Relaxed point defects in OPrI (P4/nmm)

Each is one defect in a periodic cell, named by the atoms that it adds and removes. Nearby atoms may have rearranged, and its site needn't be the most stable one. Unless it was free, the lattice is the bulk crystal's, which may come from another functional.

One O vacancy (I16O15Pr16, charge +2), loosely relaxed in r2SCAN+rVV10:
47
Lattice="-8.2148 -8.2148 0 8.2148 -8.2148 0 0 -8.2148 9.2023" pbc="T T T"
O -1.049 -15.404 0.042
O -1.005 -7.189 0.048
O 3.08 -7.189 0
O -1.026 -3.081 -0.001
Pr -3.096 -11.294 1.162
Pr 1.041 -11.3 1.16
Pr 5.121 -11.299 1.162
Pr 1.064 -7.188 1.203
Pr 5.097 -7.188 1.201
Pr 1.041 -3.08 1.163
Pr 0.834 -15.403 1.33
Pr -2.891 -7.187 1.335
I 3.09 -13.421 3.003
I -5.13 -9.176 3.003
I -1.063 -17.487 3.096
I -5.129 -13.321 3.086
I -1.064 -13.319 3.1
I -0.999 -9.266 3.089
I 3.084 -9.276 3.083
I -0.993 -5.113 3.099
I 1.01 -19.484 6.113
I 0.993 -15.405 6.118
I 5.166 -15.404 6.129
I -3.07 -11.264 6.116
I 1.002 -11.33 6.112
I 5.151 -11.334 6.119
I -3.143 -15.407 6.204
I 1.091 -7.19 6.211
Pr -5.131 -17.651 7.864
Pr -5.131 -13.156 7.862
Pr -1.023 -21.577 8.037
Pr -1.029 -17.445 8.037
Pr 3.081 -17.417 7.997
Pr -1.03 -13.363 8.038
Pr 3.08 -13.391 7.997
Pr -1.025 -9.232 8.037
O 1.14 -21.675 9.198
O -1.027 -19.512 9.201
O 3.083 -19.487 9.151
O 1.026 -17.456 9.2
O 5.133 -17.457 9.201
O -7.078 -17.35 9.197
O -3.19 -17.347 9.201
O -3.194 -13.462 9.201
O 1.025 -13.35 9.2
O 5.133 -13.35 9.199
O 3.082 -11.321 9.151

One O vacancy (I16O15Pr16, charge +1, atomic moments summing to 0.4 μB), relaxed in r2SCAN+rVV10:
47
Lattice="-8.2148 -8.2148 0 8.2148 -8.2148 0 0 -8.2148 9.2023" pbc="T T T"
O -1.039 -15.404 0.018
O 1.077 -13.4 0.001
O -1.026 -11.297 -0.001
O -7.137 -9.193 0
O 1.027 -9.243 0
O 5.133 -9.243 0
O -1.014 -7.189 0.021
O 3.081 -7.189 -0.001
O -3.132 -5.188 0
O 1.027 -5.136 0
O -1.027 -3.082 0.001
Pr 0.926 -15.404 1.248
Pr -3.086 -11.297 1.172
Pr 1.031 -11.297 1.172
Pr 5.128 -11.297 1.173
Pr 1.046 -7.189 1.191
Pr 5.115 -7.189 1.19
Pr 1.032 -3.082 1.171
Pr -2.977 -7.19 1.253
I 3.079 -13.402 3.008
I -5.132 -9.202 3.007
I -1.032 -17.459 3.063
I -5.133 -13.333 3.06
I -1.034 -13.346 3.064
I -1.02 -9.251 3.065
I 3.081 -9.263 3.06
I -1.019 -5.122 3.065
I 1.02 -19.503 6.138
I 1.003 -15.406 6.135
I 5.149 -15.406 6.145
I -3.075 -11.291 6.138
I 1.019 -11.306 6.139
I 5.138 -11.306 6.136
I -3.125 -15.403 6.196
I 1.069 -7.189 6.194
Pr -1.026 -21.57 8.029
Pr -5.132 -17.56 7.951
Pr -1.026 -17.452 8.03
Pr 3.081 -17.439 8.011
Pr -1.026 -13.355 8.031
Pr 3.081 -13.37 8.01
Pr -5.132 -13.249 7.952
Pr -1.026 -9.238 8.031
O 3.081 -19.499 9.183
O -3.132 -17.406 9.201
O 5.133 -13.351 9.201
O 3.082 -11.31 9.181

One I vacancy (I15O16Pr16, charge +1), relaxed in r2SCAN+rVV10:
47
Lattice="-8.2148 -8.2148 0 8.2148 -8.2148 0 0 -8.2148 9.2023" pbc="T T T"
O -3.069 -13.339 0.022
O -5.121 -11.286 0.02
O -1.036 -11.305 0.021
O 3.094 -11.307 0.02
O -3.085 -9.254 0.018
O 5.145 -9.254 0.02
O -3.086 -5.125 0.015
O -1.035 -3.073 0.016
Pr 1.028 -7.189 1.14
Pr 1.031 -15.403 1.153
Pr -3.079 -11.295 1.228
Pr 1.029 -11.291 1.175
Pr 5.138 -11.298 1.226
Pr -3.075 -7.188 1.171
Pr 5.132 -7.189 1.174
Pr 1.027 -3.084 1.174
I -5.131 -13.356 3.046
I -1.023 -9.236 3.049
I -1.001 -17.433 3.058
I -1.005 -13.365 3.057
I 3.06 -13.377 3.058
I -5.144 -9.22 3.06
I 3.078 -9.237 3.054
I -1.018 -5.143 3.064
I 1.026 -19.398 6.108
I -2.952 -15.404 6.113
I 5.017 -15.403 6.102
I 1.03 -11.419 6.109
I -3.074 -11.293 6.11
I 5.139 -11.305 6.115
I 1.028 -7.196 6.128
Pr -1.028 -21.561 8.022
Pr -5.126 -17.462 8.019
Pr -1.072 -17.509 8.045
Pr 3.135 -17.51 8.048
Pr -5.128 -13.346 8.02
Pr -1.072 -13.3 8.045
Pr 3.136 -13.298 8.049
Pr -1.028 -9.246 8.021
O 1.03 -17.447 9.13
O -1.009 -15.405 9.126
O 3.072 -15.404 9.13
O 1.031 -13.362 9.129
O 1.029 -21.554 9.181
O -5.12 -15.404 9.178
O 7.181 -15.404 9.182
O 1.029 -9.252 9.178

One I vacancy (I15O16Pr16, charge -1), relaxed in r2SCAN+rVV10:
47
Lattice="-8.2148 -8.2148 0 8.2148 -8.2148 0 0 -8.2148 9.2023" pbc="T T T"
O 1.031 -9.298 0.072
O -1.074 -7.191 0.071
O 3.14 -7.191 0.065
O 1.031 -5.081 0.07
Pr 1.03 -15.404 1.134
Pr -3.077 -11.297 1.143
Pr 5.137 -11.297 1.143
Pr 1.03 -7.188 1.112
Pr 1.028 -11.321 1.181
Pr -3.103 -7.191 1.174
Pr 5.161 -7.189 1.177
Pr 1.028 -3.058 1.177
I -1.002 -17.445 3.058
I -1.006 -13.359 3.066
I 3.062 -13.384 3.066
I -5.125 -13.332 3.066
I -1.035 -9.251 3.054
I 3.088 -9.255 3.062
I -5.148 -9.213 3.065
I -1.031 -5.127 3.063
I 1.023 -19.444 6.121
I -3.014 -15.403 6.114
I 5.08 -15.406 6.124
I 1.026 -11.358 6.113
I -3.075 -11.297 6.144
I 5.135 -11.299 6.148
I 1.026 -7.195 6.112
Pr -1.033 -21.553 8.006
Pr -5.119 -17.471 8.005
Pr -0.97 -17.406 8.016
Pr 3.032 -17.41 8.016
Pr -0.97 -13.403 8.018
Pr 3.032 -13.4 8.02
Pr -5.12 -13.337 8.004
Pr -1.033 -9.255 8.006
O 1.031 -21.569 9.164
O -1.019 -19.516 9.189
O 3.081 -19.52 9.188
O -3.082 -17.459 9.187
O 5.146 -17.453 9.186
O -5.136 -15.404 9.16
O 7.197 -15.404 9.167
O -3.083 -13.352 9.187
O 5.147 -13.356 9.187
O -1.021 -11.293 9.187
O 3.082 -11.288 9.187
O 1.031 -9.239 9.163

One Pr vacancy (I16O16Pr15, charge -3), loosely relaxed in r2SCAN+rVV10:
47
Lattice="-8.2148 -8.2148 0 8.2148 -8.2148 0 0 -8.2148 9.2023" pbc="T T T"
O -3.106 -13.329 0.019
O -5.113 -11.32 0.021
O -1.047 -11.272 0.021
O 3.101 -11.272 0.024
O -3.056 -9.262 0.022
O 5.109 -9.262 0.023
O 1.026 -9.247 0.017
O -1.032 -7.188 0.018
O 3.085 -7.188 0.018
O -3.056 -5.113 0.025
O 1.026 -5.129 0.018
O -1.048 -3.104 0.023
Pr 1.025 -11.366 1.175
Pr -3.082 -11.296 1.203
Pr 5.133 -11.294 1.205
Pr -3.151 -7.188 1.175
Pr 1.026 -7.188 1.174
Pr 5.204 -7.187 1.173
Pr 1.026 -3.008 1.172
I -1.051 -17.485 3.034
I -1.058 -13.318 3.039
I 3.116 -13.314 3.036
I -5.096 -9.272 3.041
I -5.154 -13.378 3.074
I -1.004 -9.214 3.081
I 3.062 -9.215 3.077
I -1.003 -5.154 3.075
I 1.027 -19.448 6.104
I -3.027 -15.402 6.106
I 5.074 -15.404 6.097
I 1.029 -11.34 6.103
I 1.023 -7.189 6.125
I 1.028 -15.405 6.157
I -3.083 -11.297 6.168
I 5.134 -11.294 6.175
Pr -0.989 -21.601 8.074
Pr -1.037 -17.467 8.058
Pr 3.092 -17.467 8.059
Pr -5.172 -17.417 8.078
Pr -5.171 -13.387 8.078
Pr -1.037 -13.338 8.058
Pr 3.09 -13.339 8.056
Pr -0.99 -9.204 8.075
O 1.026 -21.375 9.044
O -4.946 -15.402 9.049
O 7 -15.402 9.044
O 1.026 -9.428 9.044

One Pr vacancy (I16O16Pr15, charge -2, atomic moments summing to 0.7 μB), loosely relaxed in r2SCAN+rVV10:
47
Lattice="-8.2148 -8.2148 0 8.2148 -8.2148 0 0 -8.2148 9.2023" pbc="T T T"
O -3.103 -13.33 0.026
O -5.11 -11.318 0.016
O -1.049 -11.271 0.016
O 3.105 -11.272 0.02
O -3.056 -9.259 0.027
O 5.112 -9.259 0.027
O 1.028 -9.242 0.019
O -1.031 -7.188 0.025
O 3.086 -7.187 0.024
O -3.057 -5.115 0.03
O 1.028 -5.131 0.018
O -1.05 -3.103 0.017
Pr 1.025 -11.361 1.163
Pr -3.082 -11.294 1.196
Pr 5.134 -11.293 1.198
Pr -3.144 -7.188 1.174
Pr 1.027 -7.186 1.174
Pr 5.197 -7.187 1.174
Pr 1.026 -3.014 1.161
I -1.032 -17.48 3.073
I -5.15 -13.377 3.088
I -1.036 -13.324 3.06
I 3.096 -13.328 3.068
I -5.135 -9.266 3.07
I -1.005 -9.219 3.083
I 3.058 -9.214 3.086
I -1.012 -5.145 3.088
I 1.025 -19.447 6.085
I -3.031 -15.401 6.097
I 1.028 -15.406 6.138
I 5.08 -15.403 6.093
I 1.034 -11.358 6.084
I 1.025 -7.188 6.1
I -3.088 -11.297 6.161
I 5.133 -11.294 6.16
Pr -0.993 -21.606 8.069
Pr -1.034 -17.461 8.057
Pr 3.093 -17.462 8.058
Pr -5.167 -17.412 8.071
Pr -5.166 -13.391 8.072
Pr -1.035 -13.343 8.058
Pr 3.092 -13.343 8.057
Pr -0.994 -9.198 8.07
O 1.027 -21.371 9.033
O 1.027 -9.432 9.032
O -4.949 -15.402 9.06
O 7.004 -15.402 9.057

One interstitial O atom (I16O17Pr16, charge -2), relaxed in r2SCAN+rVV10:
49
Lattice="-8.2148 -8.2148 0 8.2148 -8.2148 0 0 -8.2148 9.2023" pbc="T T T"
O 1.08 -13.324 0.012
O -1.027 -11.292 0.035
O -7.133 -9.265 0.018
O -3.138 -9.268 0.011
O -3.137 -5.108 0.009
O -1.024 -3.085 0.038
Pr 1.016 -7.19 1.139
Pr 5.14 -7.19 1.138
Pr 1.247 -15.401 1.247
Pr -3.117 -11.311 1.176
Pr 1.056 -11.283 1.177
Pr 5.098 -11.281 1.174
Pr -3.301 -7.188 1.238
Pr 1.058 -3.094 1.184
O 3.084 -15.425 2.362
I -1.023 -17.454 3.025
I -5.131 -13.54 3.006
I -1.024 -13.354 3.024
I -1.035 -9.237 3.023
I 3.081 -9.07 3.001
I -1.035 -5.139 3.023
I 3.076 -12.668 3.334
I -5.132 -9.951 3.354
I -3.028 -15.405 6.088
I 1.032 -15.403 6.089
I 5.122 -15.401 6.089
I 0.966 -7.193 6.093
I 0.958 -19.543 6.17
I -3.026 -11.317 6.178
I 0.967 -11.266 6.171
I 5.18 -11.278 6.173
Pr -5.136 -13.32 7.95
Pr -5.136 -17.485 7.955
Pr 3.079 -17.447 7.979
Pr 3.079 -13.359 7.982
Pr -0.996 -21.578 8.078
Pr -1.059 -17.442 8.074
Pr -1.056 -13.364 8.077
Pr -0.993 -9.229 8.08
O -5.135 -15.4 8.868
O 3.079 -15.405 9.13
O 3.078 -19.474 9.159
O 1.038 -17.454 9.17
O 5.119 -17.455 9.172
O -0.993 -15.404 9.165
O 7.154 -15.404 9.167
O 1.039 -13.353 9.175
O 5.118 -13.353 9.174
O 3.077 -11.332 9.164

One interstitial O atom (I16O17Pr16, charge -1, atomic moments summing to 0.8 μB), relaxed in r2SCAN+rVV10:
49
Lattice="-8.2148 -8.2148 0 8.2148 -8.2148 0 0 -8.2148 9.2023" pbc="T T T"
O 1.068 -13.343 0.017
O -7.145 -9.247 0.019
O -3.128 -9.249 0.016
O -3.126 -5.127 0.013
Pr 1.011 -7.189 1.149
Pr 5.145 -7.189 1.148
Pr 1.186 -15.402 1.243
Pr -3.096 -11.319 1.152
Pr 1.035 -11.273 1.154
Pr 5.121 -11.273 1.151
Pr -3.242 -7.187 1.238
Pr 1.035 -3.104 1.155
O 3.081 -15.437 2.615
I -1.019 -17.455 3.04
I -5.128 -13.475 3.022
I -1.017 -13.349 3.044
I -1.04 -9.245 3.042
I 3.086 -9.127 3.022
I -1.038 -5.137 3.047
I 3.085 -12.839 3.187
I -5.13 -9.769 3.215
I 0.977 -19.532 6.15
I -3.056 -15.404 6.095
I 1.026 -15.404 6.077
I 5.127 -15.403 6.079
I 0.993 -7.188 6.1
I -3.045 -11.312 6.155
I 0.979 -11.281 6.159
I 5.165 -11.285 6.155
Pr -5.137 -17.476 7.972
Pr 3.079 -17.443 7.986
Pr 3.079 -13.364 7.986
Pr -5.137 -13.328 7.97
Pr -0.998 -21.587 8.054
Pr -1.056 -17.434 8.052
Pr -1.056 -13.375 8.052
Pr -0.998 -9.22 8.053
O -5.136 -15.401 9.018
O -1.028 -19.508 9.198
O 3.078 -19.48 9.16
O 1.028 -17.445 9.168
O 5.129 -17.446 9.171
O -1.021 -15.405 9.188
O 3.079 -15.404 9.159
O 7.182 -15.404 9.189
O 1.028 -13.362 9.168
O 5.128 -13.361 9.171
O -1.026 -11.299 9.196
O 3.078 -11.326 9.159

One interstitial I atom (I17O16Pr16, charge +1), relaxed in r2SCAN+rVV10:
49
Lattice="-8.2148 -8.2148 0 8.2148 -8.2148 0 0 -8.2148 9.2023" pbc="T T T"
O -1.036 -15.402 0.03
O 1.031 -13.358 0.013
O -5.13 -11.27 0.03
O -1.023 -11.321 0.035
O 3.085 -11.319 0.031
O 1.036 -9.262 0.016
O -7.184 -9.231 0.011
O -5.121 -7.188 0.035
O -1.001 -7.187 0.007
O 1.036 -5.111 0.013
O -1.023 -3.052 0.036
O -3.075 -13.344 0.063
O -3.091 -9.235 0.052
O 5.141 -9.244 0.064
O -3.092 -5.138 0.055
Pr 1.03 -15.403 1.179
Pr -3.082 -11.291 1.231
Pr 1.033 -11.308 1.205
Pr 5.134 -11.296 1.233
Pr -3.067 -7.187 1.221
Pr 1.034 -7.186 1.201
Pr 5.116 -7.186 1.222
Pr 1.034 -3.067 1.204
I -1.093 -17.474 2.98
I -1.09 -13.327 2.98
I 3.158 -13.313 2.994
I -5.053 -9.273 2.993
I -5.128 -13.366 3.055
I -1.019 -9.229 3.053
I 3.083 -9.219 3.058
I -1.02 -5.147 3.052
I 1.015 -16.827 5.758
I 1.016 -14.011 5.76
I 1.027 -19.918 6.015
I 1.025 -10.906 6.023
I 1.031 -7.193 6.145
I -3.001 -15.402 6.177
I 5.061 -15.403 6.169
I -3.076 -11.296 6.174
I 5.14 -11.293 6.177
Pr -1.042 -21.585 8.071
Pr -1.067 -17.496 8.136
Pr 3.135 -17.492 8.119
Pr -5.111 -17.434 8.062
Pr -5.111 -13.37 8.064
Pr -1.069 -13.307 8.138
Pr 3.136 -13.31 8.116
Pr -1.042 -9.219 8.069
O 3.066 -15.401 9.195

One interstitial I atom (I17O16Pr16, charge -1), loosely relaxed in r2SCAN+rVV10:
49
Lattice="-8.2148 -8.2148 0 8.2148 -8.2148 0 0 -8.2148 9.2023" pbc="T T T"
O -3.089 -13.332 0.041
O -1.076 -11.266 0.016
O 5.125 -9.252 0.035
O -5.141 -7.187 0.013
O -1.078 -3.104 0.004
O 1.074 -13.361 0.123
O -7.144 -9.226 0.114
O -0.926 -15.402 0.18
Pr -2.99 -7.184 0.982
Pr 0.992 -11.201 1.127
Pr 1.041 -7.184 1.087
Pr 0.987 -3.171 1.117
Pr -3.139 -11.303 1.208
Pr 5.078 -11.28 1.203
Pr 5.129 -7.187 1.194
Pr 1.141 -15.405 1.362
I -5.113 -13.568 3.002
I -0.996 -9.237 3.003
I 3.089 -9.018 3.007
I -0.997 -5.127 3.001
I -1.122 -17.467 3.083
I -1.112 -13.337 3.089
I 2.663 -12.458 3.329
I -5.583 -10.14 3.322
I 3.908 -15.413 3.606
I 1.025 -15.404 6.082
I -3.101 -11.267 6.146
I -3.103 -15.4 6.163
I 5.117 -11.318 6.152
I 0.931 -11.177 6.242
I 1.054 -7.182 6.195
I 0.924 -19.631 6.256
I 5.401 -15.399 6.506
Pr -1.042 -13.313 7.949
Pr -5.167 -17.461 8.042
Pr -1.041 -17.491 7.955
Pr 3.111 -17.452 7.99
Pr -5.17 -13.341 8.044
Pr 3.115 -13.349 7.991
Pr -0.975 -21.583 8.177
Pr -0.976 -9.215 8.169
O -0.961 -15.4 9.05
O 1.028 -17.423 9.086
O 3.093 -15.4 9.126
O 1.028 -13.378 9.081
O 3.073 -19.477 9.167
O -3.103 -17.495 9.165
O -3.103 -13.305 9.161
O 3.073 -11.323 9.167

One interstitial Pr atom (I16O16Pr17, charge +3), loosely relaxed in r2SCAN+rVV10:
49
Lattice="-8.2148 -8.2148 0 8.2148 -8.2148 0 0 -8.2148 9.2023" pbc="T T T"
O -3.029 -13.339 0.002
O -5.107 -11.258 0.029
O -3.107 -9.263 0.012
O 5.162 -9.262 0.014
O -3.13 -5.125 0.005
O -1.052 -3.044 0.029
O 1.03 -9.25 0.052
O -1.035 -7.18 0.061
O 3.092 -7.18 0.057
O 1.029 -5.119 0.063
Pr 1.026 -15.363 0.707
Pr 1.026 -11.297 1.129
Pr -3.076 -7.192 1.138
Pr 5.129 -7.19 1.138
Pr 1.027 -3.091 1.145
Pr -3.05 -11.312 1.171
Pr 5.105 -11.311 1.172
Pr 1.028 -7.187 1.268
I -1.108 -17.541 3.024
I -5.051 -9.316 3.015
I -0.932 -13.489 3.072
I 2.981 -13.487 3.061
I -5.081 -13.333 3.08
I -1.041 -9.315 3.078
I 3.099 -9.313 3.078
I -1.082 -5.128 3.082
Pr 1.022 -15.717 4.085
I 1.024 -19.222 6.023
I -2.925 -15.426 6.097
I 4.975 -15.428 6.09
I 1.022 -11.392 6.124
I -3.073 -11.312 6.1
I 5.12 -11.299 6.1
I 1.024 -7.167 6.071
I 1.023 -15.309 6.858
Pr -1.076 -21.526 7.866
Pr -5.096 -17.499 7.909
Pr -5.083 -13.312 7.869
Pr -1.064 -9.285 7.908
Pr -1.067 -17.485 8.108
Pr 3.124 -17.488 8.106
Pr -1.082 -13.285 8.116
Pr 3.138 -13.284 8.114
O 1.026 -21.499 8.976
O -5.078 -15.396 9.023
O 7.134 -15.396 9.021
O 1.025 -9.285 9.065
O -1.027 -19.55 9.185
O 3.083 -19.551 9.186

One interstitial Pr atom (I16O16Pr17, charge +2, atomic moments summing to 0.6 μB), loosely relaxed in r2SCAN+rVV10:
49
Lattice="-8.2148 -8.2148 0 8.2148 -8.2148 0 0 -8.2148 9.2023" pbc="T T T"
O -3.027 -13.335 0.001
O -3.079 -9.253 0.004
O 5.131 -9.252 0.008
O 1.03 -9.234 0.027
O -5.099 -11.249 0.059
O -1.034 -7.156 0.059
O 3.093 -7.158 0.058
O 1.027 -5.08 0.098
O -1.062 -3.036 0.056
Pr 1.028 -15.317 0.778
Pr 1.027 -11.309 1.116
Pr -3.086 -7.183 1.144
Pr -3.007 -11.315 1.164
Pr 5.058 -11.319 1.159
Pr 1.028 -7.173 1.247
Pr 5.139 -7.182 1.151
Pr 1.027 -3.063 1.179
I -1.337 -17.671 3.037
I -4.829 -9.418 3.037
I -0.903 -13.563 3.085
I 2.956 -13.556 3.072
I -5.08 -13.349 3.081
I -0.994 -9.323 3.053
I 3.06 -9.318 3.053
I -1.089 -5.148 3.074
Pr 1.013 -16.158 4.07
I 1.021 -19.133 5.924
I -2.953 -15.429 6.102
I 5.006 -15.424 6.104
I -3.058 -11.311 6.12
I 5.105 -11.308 6.119
I 1.022 -7.151 6.069
I 1.027 -11.317 6.158
I 1.034 -15.132 6.741
Pr -1.077 -21.534 7.87
Pr -5.084 -13.321 7.867
Pr -5.103 -17.483 7.954
Pr -1.058 -9.267 7.954
Pr -1.043 -17.433 8.084
Pr 3.103 -17.436 8.081
Pr -1.067 -13.265 8.124
Pr 3.127 -13.264 8.127
O 1.026 -21.458 8.941
O -5.068 -15.385 9.035
O 7.124 -15.386 9.038
O -1.012 -19.525 9.145
O 3.066 -19.528 9.141
O 1.026 -9.268 9.122
O -3.132 -13.336 9.195

O in place of one I atom (I15O17Pr16, charge -1), loosely relaxed in r2SCAN+rVV10:
48
Lattice="-8.2148 -8.2148 0 8.2148 -8.2148 0 0 -8.2148 9.2023" pbc="T T T"
O -1.094 -7.205 0.045
O 1.002 -9.316 0.072
O 3.191 -7.208 0.204
O 0.999 -5.036 0.168
Pr 1.039 -15.395 1.055
Pr -3.113 -11.329 1.079
Pr 1.027 -11.338 1.144
Pr 5.129 -11.288 1.064
Pr -3.118 -7.188 1.131
Pr 1.026 -7.191 1.088
Pr 5.206 -7.188 1.202
Pr 1.028 -3.022 1.186
I -0.988 -17.44 3.033
I -0.978 -13.362 3.039
I 3.058 -13.378 3.016
I -1.047 -9.267 3.028
I -5.15 -9.193 3.028
I -1.074 -5.114 3.047
I -5.105 -13.313 3.085
I 3.093 -9.304 3.058
I 1.029 -7.193 6.045
I 1.022 -19.369 6.067
I -2.927 -15.401 6.073
I 5.033 -15.394 6.083
I 1.033 -11.409 6.078
I -3.082 -11.295 6.114
I 5.112 -11.316 6.123
O 1.252 -15.26 7.63
Pr -5.107 -13.312 7.943
Pr -1.062 -21.556 7.957
Pr -5.124 -17.5 7.956
Pr -0.968 -17.412 8.022
Pr 2.964 -17.291 8.012
Pr 2.91 -13.539 8.003
Pr -0.892 -13.44 8.016
Pr -1.052 -9.264 7.96
O 1.03 -21.561 9.096
O -1.032 -19.523 9.142
O 3.065 -19.495 9.128
O -3.087 -17.464 9.134
O 5.136 -17.433 9.145
O -5.129 -15.4 9.088
O 7.202 -15.404 9.114
O -3.071 -13.356 9.125
O 5.136 -13.383 9.15
O -1.013 -11.29 9.146
O 3.05 -11.301 9.146
O 1.026 -9.234 9.112

O in place of one Pr atom (I16O17Pr15, charge +1, atomic moments summing to 1.4 μB), loosely relaxed in r2SCAN+rVV10:
48
Lattice="-8.2148 -8.2148 0 8.2148 -8.2148 0 0 -8.2148 9.2023" pbc="T T T"
O -3.11 -13.336 0.023
O -0.974 -11.354 0.024
O 5.085 -9.273 0.037
O -3.141 -9.183 0.024
O 3.074 -7.191 0.045
O 1.021 -5.141 0.044
O -1.068 -3.125 0.031
O 3.097 -3.105 0.007
O 1.023 -9.251 0.056
O -1.044 -7.19 0.071
O 1.665 -14.768 0.617
Pr -3.093 -11.299 1.185
Pr 1.052 -11.295 1.206
Pr 5.11 -11.308 1.16
Pr -3.088 -7.164 1.213
Pr 1.035 -7.178 1.22
Pr 5.162 -7.201 1.204
Pr 1.015 -3.031 1.19
I -1.049 -17.522 3.143
I -0.987 -13.363 3.09
I -5.133 -13.327 3.131
I 3.044 -13.344 3.135
I -1.029 -9.254 3.09
I 3.053 -9.286 3.125
I -5.166 -9.193 3.051
I -1.066 -5.161 3.123
I 5.068 -15.387 6.103
I 1.048 -11.375 6.087
I -3.025 -11.234 6.095
I 1.009 -7.208 6.102
I 1.005 -19.518 6.175
I -3.096 -15.425 6.173
I 0.978 -15.449 6.154
I 5.136 -11.295 6.172
Pr -4.998 -13.215 7.773
Pr -1.092 -21.675 8.041
Pr -5.233 -17.518 8.026
Pr 3.075 -17.42 8.044
Pr -1.037 -17.464 8.091
Pr -0.997 -13.354 8.052
Pr 3.065 -13.367 8.055
Pr -1.007 -9.204 8.085
O 1.22 -21.747 9.146
O 3.052 -19.54 9.133
O 6.995 -15.403 9.098
O -5.32 -15.216 9.14
O 1.024 -9.438 9.054
O -3.118 -13.38 9.152

O in place of one Pr atom (I16O17Pr15, charge +3), loosely relaxed in r2SCAN+rVV10:
48
Lattice="-8.2148 -8.2148 0 8.2148 -8.2148 0 0 -8.2148 9.2023" pbc="T T T"
O 3.03 -11.356 0.045
O -5.088 -11.344 0.033
O -3.031 -9.281 0.047
O 5.199 -9.189 0.029
O 1.035 -5.151 0.038
O -3.056 -5.125 0.031
O -1.047 -3.117 0.013
O 1.035 -9.252 0.075
O -1.016 -7.195 0.057
O 3.097 -7.192 0.061
O 0.333 -14.731 0.628
Pr -3.059 -11.314 1.171
Pr 1.001 -11.289 1.22
Pr 5.146 -11.305 1.184
Pr -3.109 -7.212 1.221
Pr 1.026 -7.176 1.232
Pr 5.13 -7.157 1.202
Pr 1.044 -3.044 1.19
I -0.963 -17.323 3.068
I -5.077 -13.358 3.137
I 3.03 -13.351 3.114
I -5.146 -9.284 3.141
I 3.119 -9.233 3.13
I -1.037 -5.081 3.146
I -0.947 -13.351 3.152
I -0.998 -9.329 3.162
I 5.106 -11.184 6.038
I -3.034 -15.36 6.071
I 1.018 -11.399 6.051
I -3.081 -11.33 6.11
I 1.046 -7.233 6.075
I 1.059 -19.536 6.162
I 1.057 -15.445 6.152
I 5.163 -15.438 6.158
Pr -1.179 -21.406 7.75
Pr 3.054 -13.359 8.046
Pr -0.939 -9.326 8.006
Pr 3.089 -17.467 8.096
Pr -5.149 -17.423 8.095
Pr -1.007 -17.42 8.059
Pr -5.068 -13.456 8.052
Pr -1.009 -13.38 8.065
O 1.017 -9.453 9.037
O -0.823 -23.437 9.112
O 0.822 -21.773 9.132
O -0.992 -19.547 9.145
O -4.955 -15.401 9.115
O 5.179 -13.38 9.146

O in place of one Pr atom (I16O17Pr15, charge -1), loosely relaxed in r2SCAN+rVV10:
48
Lattice="-8.2148 -8.2148 0 8.2148 -8.2148 0 0 -8.2148 9.2023" pbc="T T T"
O -3.037 -13.414 0.03
O -1.055 -11.271 0.017
O 3.109 -11.252 0.031
O -5.206 -11.246 0.03
O -3.063 -9.265 0.018
O 1.018 -9.245 0.03
O -1.033 -7.192 0.032
O -3.041 -5.101 0.032
O 3.09 -7.196 0.058
O 1.015 -5.121 0.06
O 0.49 -15.931 0.437
Pr 1.029 -11.352 1.208
Pr -3.084 -11.294 1.207
Pr 5.136 -11.287 1.198
Pr -3.142 -7.181 1.209
Pr 1.008 -7.203 1.215
Pr 5.156 -7.228 1.236
Pr 0.982 -3.053 1.238
I -1.107 -17.53 3.034
I -5.145 -13.358 3.044
I -1.057 -13.349 2.997
I 3.146 -13.283 3.023
I -5.136 -9.278 2.997
I -1.032 -9.242 3.088
I 3.09 -9.204 3.071
I -0.991 -5.123 3.069
I 0.998 -19.443 6.102
I -3.026 -15.43 6.103
I -3.146 -11.356 6.104
I 1.021 -7.186 6.121
I 1.06 -15.363 6.173
I 5.132 -15.394 6.171
I 1.034 -11.297 6.171
I 5.109 -11.318 6.2
Pr -1.167 -9.379 7.806
Pr -0.941 -21.509 8.039
Pr -5.085 -17.367 8.04
Pr -1.03 -17.454 8.051
Pr 3.044 -17.461 8.052
Pr -5.17 -13.381 8.09
Pr -1.034 -13.382 8.053
Pr 3.08 -13.345 8.106
O 1.015 -21.362 9.058
O 7.345 -15.592 9.123
O -4.939 -15.41 9.061
O 0.836 -9.074 9.126
O 5.15 -17.432 9.151
O -1.006 -11.274 9.152

O in place of one Pr atom (I16O17Pr15, charge -3), loosely relaxed in r2SCAN+rVV10:
48
Lattice="-8.2148 -8.2148 0 8.2148 -8.2148 0 0 -8.2148 9.2023" pbc="T T T"
O -3.149 -13.312 0.117
O -5.137 -11.291 0.106
O -1.071 -11.272 0.111
O 3.078 -11.295 0.098
O 1.024 -9.258 0.1
O 5.067 -9.271 0.116
O -3.049 -9.243 0.125
O -4.93 -7.183 0.092
O -1.011 -7.185 0.113
O 3.073 -7.184 0.075
O -3.049 -5.126 0.118
O 1.023 -5.112 0.102
O -1.071 -3.099 0.11
Pr 1.015 -11.404 1.229
Pr 1.037 -7.185 1.244
Pr 1.013 -2.967 1.233
Pr -3.114 -11.273 1.29
Pr 5.099 -11.312 1.286
Pr -3.11 -7.183 1.324
Pr 5.168 -7.184 1.254
I -1.085 -17.487 3.076
I -1.083 -13.314 3.075
I 3.095 -13.284 3.119
I -5.111 -9.305 3.116
I -1.019 -9.258 3.145
I -1.016 -5.115 3.149
I -5.188 -13.382 3.174
I 3.026 -9.201 3.178
I 0.507 -7.185 5.878
I 5.068 -15.398 6.129
I 1.003 -19.495 6.177
I -2.865 -15.397 6.201
I -3.103 -11.315 6.248
I 1.005 -11.306 6.181
I 5.105 -11.266 6.249
I 1.06 -15.398 6.253
O -5.986 -15.406 6.749
Pr 3.066 -17.492 8.134
Pr -1.044 -13.34 8.15
Pr 3.065 -13.305 8.136
Pr -1.058 -21.571 8.158
Pr -1.046 -17.459 8.151
Pr -5.178 -17.318 8.158
Pr -5.178 -13.483 8.152
Pr -1.055 -9.227 8.161
O 0.989 -21.411 9.075
O 6.94 -15.398 9.092
O 0.99 -9.388 9.083
